Relaxed structures from a DFT study of these cases:
- the reaction O-H* + Hf(NMe2)4 → O-Hf(NMe2)3* + HNMe2 (Hf(NMe2)4 = tetrakis(dimethylamido)hafnium) at a full inhibitor layer of (dimethylamino)trimethylsilane (bound by SiMe3(NMe2) + H* → SiC3H9* + C2H7N; 2.0 per nm²), less one molecule per cell, on β-Si3N4(0001) with 6.0 OH and 6.0 NH per nm²
- the reaction N-H* + Hf(NMe2)4 → N-Hf(NMe2)3* + HNMe2 (Hf(NMe2)4 = tetrakis(dimethylamido)hafnium) at a full inhibitor layer of (dimethylamino)trimethylsilane (bound by SiMe3(NMe2) + H* → SiC3H9* + C2H7N; 2.0 per nm²), less one molecule per cell, on β-Si3N4(0001) with 6.0 OH and 6.0 NH per nm²
- tetrakis(dimethylamido)hafnium adsorbed on a full inhibitor layer of (dimethylamino)trimethylsilane (bound by SiMe3(NMe2) + H* → SiC3H9* + C2H7N; 2.0 per nm²), less one molecule per cell, on β-Si3N4(0001) with 6.0 OH and 6.0 NH per nm²
- the reaction O-[C3H9Si]* + Hf(NMe2)4 → O-Hf(NMe2)3* + [C3H9Si]NMe2 (Hf(NMe2)4 = tetrakis(dimethylamido)hafnium) at a full inhibitor layer of (dimethylamino)trimethylsilane (bound by SiMe3(NMe2) + H* → SiC3H9* + C2H7N; 2.0 per nm²), less one molecule per cell, on β-Si3N4(0001) with 6.0 OH and 6.0 NH per nm²
- the reaction O-[C3H9Si]* + Hf(NMe2)4 → O-Hf(NMe2)3* + [C3H9Si]NMe2 (Hf(NMe2)4 = tetrakis(dimethylamido)hafnium) at a full inhibitor layer of (dimethylamino)trimethylsilane (bound by SiMe3(NMe2) + H* → SiC3H9* + C2H7N; 2.0 per nm²) on β-Si3N4(0001) with 6.0 OH and 6.0 NH per nm²
- the reaction O-H* + Hf(NMe2)4 → O-Hf(NMe2)3* + HNMe2 (Hf(NMe2)4 = tetrakis(dimethylamido)hafnium) at a full inhibitor layer of (dimethylamino)trimethylsilane (bound by SiMe3(NMe2) + H* → SiC3H9* + C2H7N; 2.0 per nm²) on β-Si3N4(0001) with 6.0 OH and 6.0 NH per nm²
- tetrakis(dimethylamido)hafnium adsorbed on a full inhibitor layer of (dimethylamino)trimethylsilane (bound by SiMe3(NMe2) + H* → SiC3H9* + C2H7N; 2.0 per nm²) on β-Si3N4(0001) with 6.0 OH and 6.0 NH per nm²
- the reaction N-H* + Hf(NMe2)4 → N-Hf(NMe2)3* + HNMe2 (Hf(NMe2)4 = tetrakis(dimethylamido)hafnium) at a full inhibitor layer of (dimethylamino)trimethylsilane (bound by SiMe3(NMe2) + H* → SiC3H9* + C2H7N; 2.0 per nm²) on β-Si3N4(0001) with 6.0 OH and 6.0 NH per nm²

They can include metastable forms and reference structures, such as a clean host or a free molecule. Learned potentials proposed many of the starting structures, and made any amorphous part.

A slab (C17H84HfN64O9Si48), relaxed in r2SCAN+rVV10 with the first 60 atoms held:
223
Lattice="13.1581 0 0 -6.5791 11.3953 0 0 0 30" pbc="T T F"
H 10.907 0.976 6
H 6.859 1.361 6
H 1.971 1.461 6
H 4.328 4.775 6
H 0.28 5.159 6
H 8.55 5.26 6
H -2.251 8.573 6
H 6.859 8.958 6
H 1.971 9.058 6
H 4.546 1.866 6.36
H -0.657 2.727 6.36
H 9.269 3.005 6.359
H -2.033 5.664 6.36
H 5.922 6.525 6.36
H 2.689 6.803 6.359
H 4.546 9.463 6.36
H -0.657 10.323 6.36
H -3.89 10.602 6.359
N 8.772 0 7.197
Si 10.487 0.212 7.197
Si 7.731 1.379 7.197
Si 1.52 2.207 7.197
N -0.203 2.392 7.197
N 4.609 2.426 7.197
N 8.752 2.779 7.197
N 2.193 3.798 7.197
Si 3.908 4.011 7.197
Si 1.152 5.177 7.197
Si 8.099 6.006 7.197
N -1.97 6.225 7.197
N 6.376 6.191 7.197
N 2.173 6.577 7.197
N -4.386 7.597 7.197
Si -2.672 7.809 7.197
Si 7.731 8.975 7.197
Si 1.52 9.804 7.197
N -0.203 9.989 7.197
N 4.609 10.023 7.197
N -4.406 10.375 7.197
N 4.386 0 8.649
N 10.985 1.02 8.649
N 1.97 1.372 8.649
N 6.783 1.406 8.649
Si 5.059 1.591 8.649
Si -1.152 2.42 8.649
Si 9.251 3.586 8.649
N -2.193 3.799 8.649
N 4.406 4.818 8.649
N 0.203 5.205 8.649
N 8.549 5.171 8.649
Si -1.52 5.389 8.649
Si 5.427 6.218 8.649
Si 2.672 7.384 8.649
N 4.386 7.597 8.649
N -2.173 8.617 8.649
N 1.97 8.969 8.649
N 6.782 9.003 8.649
Si 5.059 9.188 8.649
Si -1.152 10.017 8.649
Si -3.908 11.183 8.649
N 8.77 0.001 10.118
Si 10.49 0.199 10.1
Si 7.738 1.39 10.098
Si 1.509 2.21 10.093
N -0.218 2.392 10.096
N 4.617 2.411 10.103
N 8.764 2.789 10.095
N 2.191 3.801 10.119
Si 3.911 3.999 10.102
Si 1.159 5.191 10.098
Si 8.086 6.008 10.094
N -1.963 6.209 10.103
N 6.359 6.192 10.1
N 2.185 6.59 10.098
N 8.77 7.598 10.118
Si -2.668 7.797 10.101
Si 7.737 8.987 10.099
Si 1.509 9.805 10.097
N -0.219 9.987 10.1
N 4.616 10.007 10.104
N -4.393 10.385 10.095
N 1.979 1.383 11.533
N 6.798 1.426 11.55
N 0.22 5.228 11.549
N 8.553 5.18 11.535
N 1.974 8.982 11.543
N 10.982 1.002 11.552
Si 5.079 1.583 11.567
Si -1.157 2.401 11.561
Si 9.248 3.601 11.553
N 4.401 4.8 11.557
Si -1.5 5.381 11.565
Si 5.42 6.2 11.566
Si 2.669 7.401 11.559
N -2.175 8.596 11.557
N 6.797 9.027 11.551
Si 5.077 9.184 11.571
Si -1.156 9.995 11.567
Si -3.907 11.198 11.552
N -2.191 3.794 11.663
N 4.387 7.595 11.669
N -2.189 11.39 11.665
N -0.129 2.4 12.914
N 6.441 6.189 12.925
N -0.136 9.991 12.929
Si 10.485 0.237 13.023
Si 7.727 1.341 13.015
Si 1.548 2.213 12.996
N 4.58 2.444 12.986
N 8.751 2.728 12.957
Si 3.906 4.027 13.025
Si 1.147 5.139 13.016
Si 8.119 6.008 12.999
N -2.002 6.241 12.985
N 2.172 6.525 12.961
Si -2.682 7.821 13.019
Si 7.727 8.938 13.015
Si 1.545 9.812 13.008
N 4.584 10.051 12.991
N -4.4 10.322 12.956
N 8.777 7.586 13.139
N 2.205 3.791 13.156
N 2.206 11.39 13.156
H 4.087 1.818 13.623
H 9.529 2.646 13.608
H -2.504 5.612 13.614
H 2.945 6.45 13.619
H 4.096 9.427 13.634
H -3.615 10.235 13.598
H -0.576 2.728 13.759
H 5.988 6.49 13.778
H -0.585 10.336 13.768
H 1.874 0.407 14.153
H 6.003 1.952 14.184
H 8.444 4.215 14.189
H -0.578 5.764 14.167
H 1.848 8.029 14.222
H 6.023 9.572 14.202
O 10.961 1.148 14.275
O 2.066 1.355 14.294
O 6.757 1.352 14.331
O 4.381 4.907 14.303
O 0.168 5.155 14.324
O 8.643 5.162 14.304
O -2.23 8.701 14.302
O 2.061 8.974 14.322
O 6.772 8.964 14.341
Si 11.008 1.282 15.932
H -0.597 3.225 15.915
H 8.596 1.907 15.987
Si 4.393 4.873 15.967
Si -2.289 8.739 15.965
H -3.409 10.948 15.992
H -1.653 11.15 15.987
H 0.302 1.714 16.06
H 3.704 2.495 16.136
H 6.802 5.45 16.131
H 5.808 6.909 16.143
H 9.633 3.324 16.231
H 1.929 5.134 16.184
H -4.69 8.18 16.218
H 0.171 8.554 16.172
H 5.468 2.646 16.28
H -3.706 6.722 16.259
H 2.74 6.704 16.268
H -0.592 6.967 16.314
H 3.593 10.371 16.315
C -0.61 2.228 16.369
H 5.366 10.429 16.393
C -2.473 10.546 16.388
C 9.514 2.26 16.462
C 4.513 3.107 16.548
C 5.865 5.875 16.501
C 2.812 5.652 16.566
C -3.747 7.766 16.582
C -0.689 8.022 16.588
C 4.448 10.964 16.655
H 7.452 0.277 16.988
H 9.374 2.167 17.543
H -0.56 2.379 17.45
H -2.494 10.706 17.469
H 4.43 3.062 17.638
H 5.927 5.918 17.592
H 1.465 10.11 17.582
H 2.771 5.628 17.658
H -3.772 7.777 17.676
H -0.625 8.086 17.677
H 4.402 11.017 17.748
C 0.871 10.987 17.848
H -0.17 10.66 17.991
H 4.216 8.063 18.105
H 7.296 2.178 18.625
H 1.766 7.629 18.572
N 7.975 0.216 19.044
C 4.294 8.348 19.164
H 5.109 9.071 19.248
C 7.229 1.405 19.404
H 10.781 2.133 19.483
H 6.16 1.187 19.553
H -0.723 1.506 19.607
C 1.971 7.953 19.603
H 4.584 7.445 19.725
N 3.058 8.909 19.659
H 1.045 8.391 19.994
C 11.493 1.652 20.156
H 2.182 7.052 20.2
H 7.61 1.838 20.336
Hf 2.657 10.762 20.391
N 10.964 0.401 20.64
H 11.706 2.352 20.978
H 6.266 10.891 21.021
H -0.177 10.199 21.137
C 5.312 11.111 21.522
H 4.898 10.147 21.853
N 1.612 10.639 22.15
C 0.215 10.259 22.158
H 12.114 0.301 22.426
H 0.051 9.281 22.637
H -0.401 10.993 22.701
C 2.124 10.796 23.492
H 3.171 11.107 23.477
H 8.141 0.163 24.054
H 2.061 9.86 24.069

A slab (C17H84HfN64O9Si48), relaxed in r2SCAN+rVV10 with the first 60 atoms held:
223
Lattice="13.1581 0 0 -6.5791 11.3953 0 0 0 30" pbc="T T F"
H 10.907 0.976 6
H 6.859 1.361 6
H 1.971 1.461 6
H 4.328 4.775 6
H 0.28 5.159 6
H 8.55 5.26 6
H -2.251 8.573 6
H 6.859 8.958 6
H 1.971 9.058 6
H 4.546 1.866 6.36
H -0.657 2.727 6.36
H 9.269 3.005 6.359
H -2.033 5.664 6.36
H 5.922 6.525 6.36
H 2.689 6.803 6.359
H 4.546 9.463 6.36
H -0.657 10.323 6.36
H -3.89 10.602 6.359
N 8.772 0 7.197
Si 10.487 0.212 7.197
Si 7.731 1.379 7.197
Si 1.52 2.207 7.197
N -0.203 2.392 7.197
N 4.609 2.426 7.197
N 8.752 2.779 7.197
N 2.193 3.798 7.197
Si 3.908 4.011 7.197
Si 1.152 5.177 7.197
Si 8.099 6.006 7.197
N -1.97 6.225 7.197
N 6.376 6.191 7.197
N 2.173 6.577 7.197
N -4.386 7.597 7.197
Si -2.672 7.809 7.197
Si 7.731 8.975 7.197
Si 1.52 9.804 7.197
N -0.203 9.989 7.197
N 4.609 10.023 7.197
N -4.406 10.375 7.197
N 4.386 0 8.649
N 10.985 1.02 8.649
N 1.97 1.372 8.649
N 6.783 1.406 8.649
Si 5.059 1.591 8.649
Si -1.152 2.42 8.649
Si 9.251 3.586 8.649
N -2.193 3.799 8.649
N 4.406 4.818 8.649
N 0.203 5.205 8.649
N 8.549 5.171 8.649
Si -1.52 5.389 8.649
Si 5.427 6.218 8.649
Si 2.672 7.384 8.649
N 4.386 7.597 8.649
N -2.173 8.617 8.649
N 1.97 8.969 8.649
N 6.782 9.003 8.649
Si 5.059 9.188 8.649
Si -1.152 10.017 8.649
Si -3.908 11.183 8.649
N 8.77 0.001 10.12
Si 10.49 0.2 10.101
Si 7.738 1.391 10.097
Si 1.508 2.209 10.095
N -0.219 2.391 10.099
N 4.617 2.411 10.103
N 8.765 2.789 10.096
N 2.191 3.8 10.118
Si 3.911 3.998 10.101
Si 1.159 5.189 10.098
Si 8.087 6.008 10.095
N -1.962 6.209 10.103
N 6.36 6.19 10.099
N 2.185 6.589 10.097
N 8.77 7.598 10.118
Si -2.669 7.797 10.1
Si 7.737 8.987 10.098
Si 1.508 9.806 10.096
N -0.219 9.988 10.099
N 4.615 10.007 10.103
N -4.394 10.386 10.095
N 1.976 1.382 11.536
N 6.798 1.429 11.549
N 0.219 5.226 11.55
N 8.555 5.181 11.537
N 1.975 8.98 11.54
N 6.796 9.025 11.549
N 10.981 1.001 11.557
Si 5.078 1.584 11.566
Si -1.156 2.4 11.566
Si 9.251 3.601 11.554
N 4.401 4.8 11.555
Si -1.5 5.384 11.568
Si 5.422 6.199 11.566
Si 2.669 7.399 11.557
N -2.179 8.598 11.554
Si 5.077 9.181 11.567
Si -1.158 9.997 11.564
Si -3.909 11.197 11.554
N -2.189 3.795 11.666
N 4.387 7.592 11.668
N -2.191 11.391 11.665
N -0.133 2.392 12.924
N 6.444 6.188 12.924
N -0.137 9.994 12.922
Si 10.481 0.231 13.024
Si 7.726 1.343 13.015
Si 1.546 2.21 13.002
N 4.58 2.447 12.985
N 8.756 2.725 12.957
Si 3.904 4.028 13.022
Si 1.146 5.137 13.016
Si 8.123 6.01 13.001
N -1.999 6.248 12.986
N 2.172 6.524 12.961
Si -2.68 7.827 13.019
Si 7.723 8.938 13.015
Si 1.541 9.81 13.004
N 4.576 10.044 12.986
N -4.406 10.322 12.957
N -4.38 7.589 13.149
N 2.204 3.789 13.155
N 2.201 11.388 13.157
H 4.087 1.82 13.622
H 9.533 2.644 13.609
H -2.493 5.621 13.622
H 2.949 6.443 13.614
H 4.086 9.417 13.624
H -3.622 10.231 13.601
H -0.581 2.716 13.771
H 5.994 6.509 13.772
H -0.585 10.326 13.767
H 1.875 0.41 14.172
H 6.003 1.971 14.172
H 8.445 4.218 14.192
H -0.574 5.752 14.193
H 1.848 8.017 14.198
H 6.002 9.561 14.177
O 10.954 1.119 14.297
O 2.067 1.357 14.304
O 6.755 1.368 14.327
O 4.377 4.916 14.295
O 0.175 5.144 14.329
O 8.646 5.165 14.309
O -2.22 8.723 14.289
O 2.049 8.963 14.317
O 6.751 8.956 14.327
Si -2.157 8.783 15.948
Si 10.961 1.122 15.96
Si 4.396 4.884 15.958
H 0.119 9.771 15.965
H -1.121 11.031 15.958
H 0.229 1.639 16.125
H 3.7 2.509 16.115
H -0.731 3.12 16.117
H 6.806 5.475 16.092
H 8.508 1.476 16.17
H 9.377 3.017 16.203
H 1.935 5.154 16.217
H 2.755 6.721 16.228
H 5.8 6.923 16.191
H 3.608 10.17 16.171
H -4.073 10.334 16.225
H 5.464 2.654 16.266
H -2.455 6.343 16.251
H -0.731 6.768 16.26
H -4.623 8.657 16.264
H 5.378 10.261 16.289
C -0.862 10.046 16.361
C 9.408 1.975 16.537
C -0.699 2.09 16.487
C 4.51 3.116 16.533
C 5.874 5.876 16.5
C 2.827 5.681 16.563
C -1.725 7.087 16.587
C -3.822 9.329 16.58
C 4.444 10.757 16.567
H -0.762 10.154 17.446
H 1.541 8.52 17.464
H 9.364 1.991 17.629
H -0.642 2.144 17.578
H 4.424 3.067 17.622
H 5.957 5.863 17.591
H 2.807 5.7 17.656
H -1.724 7.073 17.68
H -3.824 9.369 17.673
H 4.376 10.728 17.658
H 6.662 0.996 17.939
H 4.177 0.471 18.195
H 1.82 10.019 18.352
C 1.802 8.929 18.452
H 0.547 6.591 18.644
H 2.828 8.597 18.679
C 6.675 0.993 19.039
C 4.355 0.441 19.281
H 7.693 0.737 19.357
H 6.483 2.025 19.372
N 0.865 8.515 19.475
H -2.292 8.586 19.456
N 5.714 0.064 19.597
C 0.816 7.073 19.596
H 4.112 1.441 19.673
H -2.933 11.129 19.719
H 1.791 6.659 19.899
H 0.08 6.773 20.347
H -2.702 7.216 20.494
C -2.637 8.315 20.464
H -3.658 8.713 20.57
Hf -0.186 9.833 20.631
N -1.735 8.84 21.469
H 2.379 8.861 22.067
N 1.062 10.493 22.095
H 6.583 0.898 22.337
H 3.147 10.41 22.457
H 8.329 1.035 22.608
C 2.236 9.807 22.593
C 7.455 0.38 22.745
C -2.137 8.504 22.814
H -2.176 7.415 22.965
H -3.135 8.899 23.05
H -1.428 8.919 23.532
H 2.153 9.589 23.668
H 7.302 0.268 23.829

A slab (C17H84HfN64O9Si48), relaxed in r2SCAN+rVV10 with the first 60 atoms held:
223
Lattice="13.1581 0 0 -6.5791 11.3953 0 0 0 30" pbc="T T F"
H 10.907 0.976 6
H 6.859 1.361 6
H 1.971 1.461 6
H 4.328 4.775 6
H 0.28 5.159 6
H 8.55 5.26 6
H -2.251 8.573 6
H 6.859 8.958 6
H 1.971 9.058 6
H 4.546 1.866 6.36
H -0.657 2.727 6.36
H 9.269 3.005 6.359
H -2.033 5.664 6.36
H 5.922 6.525 6.36
H 2.689 6.803 6.359
H 4.546 9.463 6.36
H -0.657 10.323 6.36
H -3.89 10.602 6.359
N 8.772 0 7.197
Si 10.487 0.212 7.197
Si 7.731 1.379 7.197
Si 1.52 2.207 7.197
N -0.203 2.392 7.197
N 4.609 2.426 7.197
N 8.752 2.779 7.197
N 2.193 3.798 7.197
Si 3.908 4.011 7.197
Si 1.152 5.177 7.197
Si 8.099 6.006 7.197
N -1.97 6.225 7.197
N 6.376 6.191 7.197
N 2.173 6.577 7.197
N -4.386 7.597 7.197
Si -2.672 7.809 7.197
Si 7.731 8.975 7.197
Si 1.52 9.804 7.197
N -0.203 9.989 7.197
N 4.609 10.023 7.197
N -4.406 10.375 7.197
N 4.386 0 8.649
N 10.985 1.02 8.649
N 1.97 1.372 8.649
N 6.783 1.406 8.649
Si 5.059 1.591 8.649
Si -1.152 2.42 8.649
Si 9.251 3.586 8.649
N -2.193 3.799 8.649
N 4.406 4.818 8.649
N 0.203 5.205 8.649
N 8.549 5.171 8.649
Si -1.52 5.389 8.649
Si 5.427 6.218 8.649
Si 2.672 7.384 8.649
N 4.386 7.597 8.649
N -2.173 8.617 8.649
N 1.97 8.969 8.649
N 6.782 9.003 8.649
Si 5.059 9.188 8.649
Si -1.152 10.017 8.649
Si -3.908 11.183 8.649
N 8.77 0.002 10.121
Si 10.49 0.2 10.102
Si 7.738 1.391 10.098
Si 1.508 2.21 10.095
N -0.218 2.39 10.099
N 4.618 2.412 10.105
N 8.765 2.789 10.096
N 2.191 3.8 10.119
Si 3.911 3.998 10.102
Si 1.159 5.189 10.098
Si 8.086 6.008 10.095
N -1.962 6.209 10.103
N 6.359 6.19 10.1
N 2.184 6.589 10.097
N 8.769 7.598 10.117
Si -2.669 7.796 10.099
Si 7.738 8.988 10.099
Si 1.508 9.806 10.095
N -0.218 9.988 10.098
N 4.616 10.008 10.104
N -4.394 10.386 10.096
N 1.976 1.382 11.537
N 0.219 5.225 11.549
N 8.554 5.181 11.536
N 1.974 8.98 11.539
N 10.982 1 11.558
N 6.799 1.432 11.552
Si 5.079 1.585 11.57
Si -1.157 2.4 11.565
Si 9.251 3.602 11.554
N 4.4 4.799 11.558
Si -1.5 5.382 11.567
Si 5.421 6.198 11.568
Si 2.668 7.399 11.558
N -2.176 8.597 11.552
N 6.797 9.027 11.551
Si 5.078 9.18 11.569
Si -1.158 9.996 11.563
Si -3.908 11.199 11.554
N -2.189 3.794 11.665
N 4.387 7.592 11.67
N -2.19 11.392 11.666
N -0.135 2.391 12.923
N 6.444 6.186 12.926
N -0.135 9.997 12.921
Si 10.483 0.23 13.026
Si 7.73 1.346 13.016
Si 1.543 2.21 13.002
N 4.581 2.448 12.992
N 8.76 2.727 12.958
Si 3.902 4.029 13.026
Si 1.144 5.136 13.017
Si 8.124 6.01 13.002
N -1.999 6.244 12.985
N 2.168 6.523 12.961
Si -2.68 7.823 13.016
Si 7.727 8.939 13.017
Si 1.543 9.812 13.002
N 4.58 10.043 12.99
N -4.401 10.323 12.959
N -4.379 7.588 13.144
N 2.202 3.788 13.157
N 2.203 11.39 13.159
H 4.086 1.821 13.629
H 9.538 2.645 13.608
H -2.497 5.619 13.619
H 2.944 6.445 13.615
H 4.085 9.418 13.627
H -3.612 10.229 13.596
H -0.585 2.71 13.771
H 5.991 6.492 13.777
H -0.586 10.347 13.757
H 1.878 0.405 14.163
H 6.005 1.966 14.178
H 8.455 4.218 14.189
H -0.57 5.76 14.188
H 1.854 8.019 14.199
H 6.008 9.564 14.178
O 10.954 1.117 14.303
O 2.059 1.354 14.303
O 6.763 1.372 14.332
O 4.367 4.924 14.298
O 0.171 5.143 14.329
O 8.651 5.165 14.307
O -2.219 8.718 14.279
O 2.056 8.966 14.312
O 6.763 8.966 14.335
H -1.11 11.139 15.686
Si -2.141 8.88 15.929
H -2.856 11.269 15.94
Si 10.938 1.102 15.967
Si 4.335 4.941 15.962
H 8.512 1.638 16.143
H 1.925 5.559 16.115
H 0.264 8.342 16.075
H 3.43 10.202 16.148
H 0.233 1.442 16.167
H 3.32 2.685 16.165
H -0.614 2.988 16.17
H 9.5 3.107 16.218
H 6.797 5.213 16.166
H 5.993 6.782 16.155
H 2.958 6.998 16.171
H -4.597 8.702 16.243
C -1.959 10.709 16.226
H 5.083 2.597 16.3
H -0.712 6.884 16.305
H 5.201 10.18 16.278
C -0.663 1.954 16.526
C 9.443 2.059 16.533
C 5.914 5.752 16.519
C 2.868 5.957 16.499
H -3.816 7.148 16.525
C -0.649 7.951 16.533
C 4.203 3.187 16.573
C 4.297 10.73 16.557
C -3.713 8.226 16.679
H -1.776 10.892 17.289
H 0.892 10.865 17.379
H -0.617 1.986 17.619
H 9.378 2.057 17.625
H 5.959 5.792 17.611
H 2.8 5.975 17.591
H -0.553 8.053 17.619
H 4.222 10.694 17.648
H 4.124 3.163 17.664
H -3.716 8.425 17.755
H -4.667 10.736 18.236
H 6.075 1.396 18.273
C 1.009 10.563 18.433
H 1.164 9.483 18.453
H 3.187 0.508 18.611
H 1.925 11.049 18.804
H -1.23 6.181 18.957
C -4.095 11.197 19.057
N -0.138 10.933 19.228
C 6.257 0.976 19.274
H -2.714 7.05 19.363
H 1.771 0.373 19.67
H 7.137 1.486 19.695
C -1.738 6.749 19.751
H -4.91 8.715 19.8
N -3.397 10.208 19.846
H 5.397 1.24 19.905
H 0.944 7.034 19.873
N -0.967 7.902 20.155
Hf -1.458 9.872 20.343
C -4.309 9.299 20.515
H -1.904 6.054 20.59
C 0.341 7.525 20.654
H 0.901 8.405 20.991
H -3.758 8.575 21.134
H -5.006 9.83 21.18
H 0.275 6.833 21.507
H 0.928 10.755 21.997
N -1.139 10.497 22.268
C 0.174 10.813 22.788
H -3.146 10.407 22.884
H 6.789 0.438 23.203
C -2.155 10.633 23.288
H 0.477 10.126 23.595
H 4.388 0.262 23.691
H -1.978 9.958 24.14

A slab (C9H60N60O9Si48), relaxed in r2SCAN+rVV10 with the first 60 atoms held:
186
Lattice="13.1581 0 0 -6.5791 11.3953 0 0 0 25" pbc="T T F"
H 10.907 0.976 6
H 6.859 1.361 6
H 1.971 1.461 6
H 4.328 4.775 6
H 0.28 5.159 6
H 8.55 5.26 6
H -2.251 8.573 6
H 6.859 8.958 6
H 1.971 9.058 6
H 4.546 1.866 6.36
H -0.657 2.727 6.36
H 9.269 3.005 6.359
H -2.033 5.664 6.36
H 5.922 6.525 6.36
H 2.689 6.803 6.359
H 4.546 9.463 6.36
H -0.657 10.323 6.36
H -3.89 10.602 6.359
N 8.772 0 7.197
Si 10.487 0.212 7.197
Si 7.731 1.379 7.197
Si 1.52 2.207 7.197
N -0.203 2.392 7.197
N 4.609 2.426 7.197
N 8.752 2.779 7.197
N 2.193 3.798 7.197
Si 3.908 4.011 7.197
Si 1.152 5.177 7.197
Si 8.099 6.006 7.197
N -1.97 6.225 7.197
N 6.376 6.191 7.197
N 2.173 6.577 7.197
N -4.386 7.597 7.197
Si -2.672 7.809 7.197
Si 7.731 8.975 7.197
Si 1.52 9.804 7.197
N -0.203 9.989 7.197
N 4.609 10.023 7.197
N -4.406 10.375 7.197
N 4.386 0 8.649
N 10.985 1.02 8.649
N 1.97 1.372 8.649
N 6.783 1.406 8.649
Si 5.059 1.591 8.649
Si -1.152 2.42 8.649
Si 9.251 3.586 8.649
N -2.193 3.799 8.649
N 4.406 4.818 8.649
N 0.203 5.205 8.649
N 8.549 5.171 8.649
Si -1.52 5.389 8.649
Si 5.427 6.218 8.649
Si 2.672 7.384 8.649
N 4.386 7.597 8.649
N -2.173 8.617 8.649
N 1.97 8.969 8.649
N 6.782 9.003 8.649
Si 5.059 9.188 8.649
Si -1.152 10.017 8.649
Si -3.908 11.183 8.649
Si 10.494 0.198 10.1
Si 7.74 1.38 10.095
Si 1.506 2.209 10.097
N -0.222 2.392 10.1
N 4.623 2.42 10.101
N 8.754 2.788 10.099
N 2.186 3.799 10.112
Si 3.905 4.003 10.099
Si 1.156 5.188 10.099
Si 8.088 6.008 10.096
N -1.967 6.207 10.105
N 6.362 6.191 10.098
N 2.181 6.587 10.094
N -4.386 7.599 10.124
Si -2.665 7.798 10.105
Si 7.739 8.99 10.1
Si 1.514 9.804 10.091
N -0.215 9.99 10.102
N 4.624 10.009 10.105
N -4.393 10.387 10.097
N 2.198 11.392 10.107
N 1.978 1.386 11.536
N 6.798 1.376 11.543
N 4.369 4.829 11.542
N 0.211 5.226 11.55
N 8.55 5.18 11.54
N 1.995 8.979 11.526
N 4.39 0.002 11.649
N 10.98 0.999 11.556
Si 5.079 1.595 11.568
Si -1.155 2.397 11.571
Si 9.233 3.593 11.565
Si -1.509 5.371 11.566
Si 5.416 6.199 11.56
Si 2.675 7.394 11.55
N -2.171 8.597 11.568
N 6.802 9.026 11.555
Si 5.082 9.183 11.572
Si -1.158 10.009 11.566
Si -3.904 11.207 11.553
N 10.954 3.784 11.675
N 4.391 7.597 11.666
N -0.125 2.39 12.92
N 4.615 2.504 12.935
N 6.435 6.19 12.923
N -0.146 9.974 12.948
Si 10.48 0.225 13.017
Si 7.714 1.32 13.007
Si 1.564 2.215 13.009
N 8.708 2.722 12.97
Si 3.901 4.038 13.015
Si 1.141 5.142 13.017
Si 8.111 6.007 13.003
N -2.008 6.232 12.987
N 2.161 6.538 12.961
Si -2.688 7.809 13.019
Si 7.732 8.945 13.018
Si 1.545 9.792 12.988
N 4.591 10.045 12.995
N -4.394 10.322 12.953
N 2.199 3.802 13.141
N 2.201 11.367 13.119
N 8.776 7.585 13.154
H 9.471 2.66 13.64
H -2.506 5.601 13.616
H 2.948 6.437 13.601
H 4.113 9.417 13.641
H -3.627 10.277 13.619
H 4.676 1.981 13.799
H -0.578 2.68 13.777
H 5.977 6.51 13.766
H -0.656 9.625 13.755
H 1.849 0.427 14.197
H 8.369 4.234 14.242
H -0.58 5.761 14.18
H 1.857 7.994 14.163
H 6.036 9.577 14.214
O 10.926 1.124 14.293
O 2.045 1.371 14.324
O 4.344 4.933 14.294
O 0.178 5.17 14.339
O 8.629 5.168 14.314
O -2.196 8.669 14.318
O 2.017 8.947 14.309
O 6.769 1.335 14.356
O 6.785 8.97 14.351
H 6.553 0.438 14.629
Si 10.925 1.142 15.956
Si 4.387 4.962 15.955
H 5.21 7.308 15.974
Si -2.282 8.687 15.987
H -2.021 11.171 15.979
H 0.238 1.349 16.144
H 8.537 1.848 16.123
H -0.525 2.935 16.138
H 6.077 3.16 16.08
H 3.444 7.265 16.068
H 9.624 3.243 16.167
H 6.84 4.747 16.177
H 8.574 7.822 16.207
H 0.184 8.868 16.236
H 3.287 10.298 16.153
H -3.713 10.71 16.155
H 2.874 3.026 16.286
H 1.971 4.534 16.281
H -3.427 6.498 16.262
H -0.335 7.186 16.296
H 5.043 10.18 16.32
C 4.36 6.771 16.407
C -2.693 10.446 16.448
C -0.63 1.907 16.501
C 9.497 2.208 16.502
C 5.975 4.163 16.503
C 2.899 4.067 16.62
C -3.602 7.527 16.582
C -0.598 8.201 16.61
C 4.17 10.789 16.573
H 4.412 6.907 17.491
H -2.622 10.592 17.529
H -0.578 1.946 17.593
H 9.433 2.234 17.594
H 6.021 4.077 17.592
H 2.901 4.07 17.714
H -3.638 7.537 17.676
H -0.565 8.227 17.702
H 4.072 10.771 17.662
